Relaxed structures from a DFT study of the gas-phase reaction Ru(C2H5)Cp(CO) + SiH3NHSiH3 → RuH(N(SiH3)2)(C2H5)Cp(CO); second reactant: a molecular model of an imide bridge, surface modeled: silicon nitride

They can include metastable forms and fragments. Learned potentials proposed many of the starting structures.

A free molecule (8 C, 17 H, 1 N, 1 O, 1 Ru and 2 Si atoms, singlet), relaxed in ωB97X-D3(BJ):
30
pbc="F F F"
Ru -0.585 0.341 0.168
C 0.768 0.04 -1.493
H 1.543 0.812 -1.416
H 1.251 -0.916 -1.253
C 0.156 0.019 -2.888
H -0.555 -0.81 -3.029
H -0.374 0.954 -3.133
H 0.949 -0.108 -3.646
C -2.062 -0.659 1.514
H -2.156 -0.431 2.575
C -1.277 -1.705 0.955
H -0.65 -2.396 1.515
C -1.422 -1.67 -0.456
H -0.927 -2.338 -1.159
C -2.315 -0.6 -0.789
H -2.654 -0.332 -1.788
C -2.717 0.025 0.435
H -3.417 0.854 0.533
C -0.595 2.007 -0.644
O -0.671 3.022 -1.164
H -0.63 1.386 1.344
Si 2.017 1.78 1.397
H 3.393 1.629 1.952
H 1.231 2.625 2.351
H 2.115 2.595 0.146
N 1.302 0.274 1.101
Si 1.919 -1.218 1.596
H 1.786 -2.263 0.532
H 1.22 -1.81 2.784
H 3.359 -1.107 1.959

The reactants' complex (8 C, 17 H, 1 N, 1 O, 1 Ru and 2 Si atoms, singlet), relaxed in ωB97X-D3(BJ):
30
pbc="F F F"
Ru 0.359 -0.178 0.303
C 1.023 0.689 -1.504
H 0.664 1.735 -1.603
H 0.523 0.135 -2.32
C 2.532 0.679 -1.749
H 2.948 -0.339 -1.665
H 2.795 1.055 -2.755
H 3.07 1.303 -1.017
C -0.89 -1.951 0.967
H -1.897 -1.877 1.375
C -0.557 -2.083 -0.429
H -1.259 -2.191 -1.255
C 0.866 -2.154 -0.517
H 1.445 -2.254 -1.434
C 1.405 -2.038 0.796
H 2.462 -2.076 1.057
C 0.303 -1.944 1.722
H 0.379 -1.867 2.806
C 1.512 0.957 1.188
O 2.28 1.612 1.75
Si -1.655 1.617 1.872
H -2.807 2.566 1.918
H -2.095 0.346 2.48
H -0.52 2.232 2.59
N -1.221 1.343 0.183
H -0.753 2.152 -0.217
Si -2.455 0.746 -0.923
H -1.863 0.33 -2.209
H -3.145 -0.372 -0.241
H -3.449 1.826 -1.174
